Relaxed surfaces of CHoF2Sc (P3m1)

Miller indices refer to the conventional cell with roughly a = 3.5 Å, c = 6.4 Å. A slab's termination, or an adsorbate's site, needn't be the most stable one. Unless it was free, the lattice is the bulk crystal's, which may come from another functional.

A (0001) slab (3 C, 6 F, 3 Ho and 3 Sc atoms), relaxed in r2SCAN with the first 7 atoms held:
15
Lattice="3.5021 0 0 -1.751 3.0329 0 0 0 32.4537" pbc="T T F"
F 1.751 1.011 12.399
F 0 2.022 13.863
Sc 1.751 1.011 14.858
C 0 0 16.099
Ho 0 2.022 17.45
F 1.751 1.011 18.591
F 0 2.022 20.055
F 0 2.022 7.624
Sc 1.751 1.011 8.664
C 0 0 9.905
Ho 0 2.022 11.253
Sc 1.751 1.011 21.046
C 0 0 22.287
Ho 0 2.022 23.637
F 1.751 1.011 24.814

A (01-11) slab (6 C, 12 F, 6 Ho and 6 Sc atoms), relaxed in r2SCAN with the first 10 atoms held:
30
Lattice="3.5021 0 0 -1.751 6.8954 0 0 0 30.5107" pbc="T T F"
F 1.751 6.719 13.118
Sc 1.751 1.162 13.587
C 0 2.721 13.95
Ho 1.751 4.379 14.263
F 0 5.849 14.669
F 1.751 1.157 15.841
Sc 0 2.496 16.311
C 1.751 4.055 16.673
Ho 0 5.713 16.987
F 0 0.287 17.393
F 1.751 4.187 7.614
Sc 0 5.374 8.373
C 1.751 6.881 8.656
Ho 1.751 1.643 8.774
F 0 3.158 9.174
F 0 5.309 10.459
Sc 1.751 6.741 10.89
C 1.751 1.39 11.2
Ho 0 3.037 11.525
F 1.751 4.493 11.967
F 0 2.484 18.575
Sc 1.751 3.859 19.054
C 0 5.386 19.4
Ho 0 0.219 19.704
F 1.751 1.705 20.194
F 1.751 3.793 21.492
Sc 0 5.278 21.713
C 1.751 6.769 21.99
Ho 1.751 1.532 22.451
F 0 2.675 23.3

A (01-12) slab (6 C, 12 F, 6 Ho and 6 Sc atoms), relaxed in r2SCAN with the first 10 atoms held:
30
Lattice="3.5021 0 0 0 8.6684 0 0 0 26.6186" pbc="T T F"
F 0 7.482 12.003
Ho 1.751 5.96 12.079
C 0 4.287 12.303
F 0 1.274 12.423
Sc 1.751 2.693 12.449
F 1.751 0.936 14.17
Ho 0 8.082 14.246
C 1.751 6.409 14.469
F 1.751 3.397 14.59
Sc 0 4.815 14.615
F 0 3.041 7.542
Ho 1.751 1.566 7.805
F 0 5.783 8.058
C 0 8.63 8.196
Sc 1.751 7.144 8.39
Ho 0 3.826 9.808
F 1.751 5.365 9.834
C 1.751 2.168 10.104
Sc 0 0.572 10.339
F 1.751 7.793 10.378
Ho 1.751 1.701 16.353
F 0 3.357 16.402
C 0 8.642 16.571
Sc 1.751 7.117 16.87
F 0 5.721 17.287
C 1.751 1.996 18.627
Ho 0 3.735 18.695
Sc 0 0.52 18.779
F 1.751 7.717 18.912
F 1.751 4.854 19.454

A (01-13) slab (7 C, 14 F, 7 Ho and 7 Sc atoms), relaxed in r2SCAN with the first 13 atoms held:
35
Lattice="3.5021 0 0 -1.751 11.0061 0 0 0 27.2125" pbc="T T F"
Ho 1.751 6.644 11.457
C 0 5.048 12.005
Sc 1.751 3.514 12.462
F 0 2.118 12.717
F 1.751 10.629 12.789
Ho 0 9.151 13.164
C 1.751 7.555 13.712
Sc 0 6.021 14.169
F 1.751 4.625 14.423
F 1.751 2.13 14.496
Ho 0 0.652 14.87
C 0 10.062 15.418
Sc 1.751 8.529 15.875
F 0 3.11 7.638
Ho 1.751 1.605 8.143
C 0 0.128 8.79
F 1.751 8.356 9.161
Sc 0 9.661 9.256
F 1.751 5.561 9.35
Ho 0 4.138 9.747
C 1.751 2.549 10.324
Sc 0 1.045 10.815
F 0 8.116 11.047
F 0 10.599 11.109
F 0 4.748 16.275
F 0 7.213 16.353
Ho 1.751 3.164 16.539
C 0 1.536 17.055
Sc 0 10.997 17.543
F 1.751 9.647 17.838
Ho 0 5.527 18.407
F 1.751 6.887 18.608
C 1.751 3.853 18.737
Sc 0 2.387 19.121
F 1.751 0.925 19.509
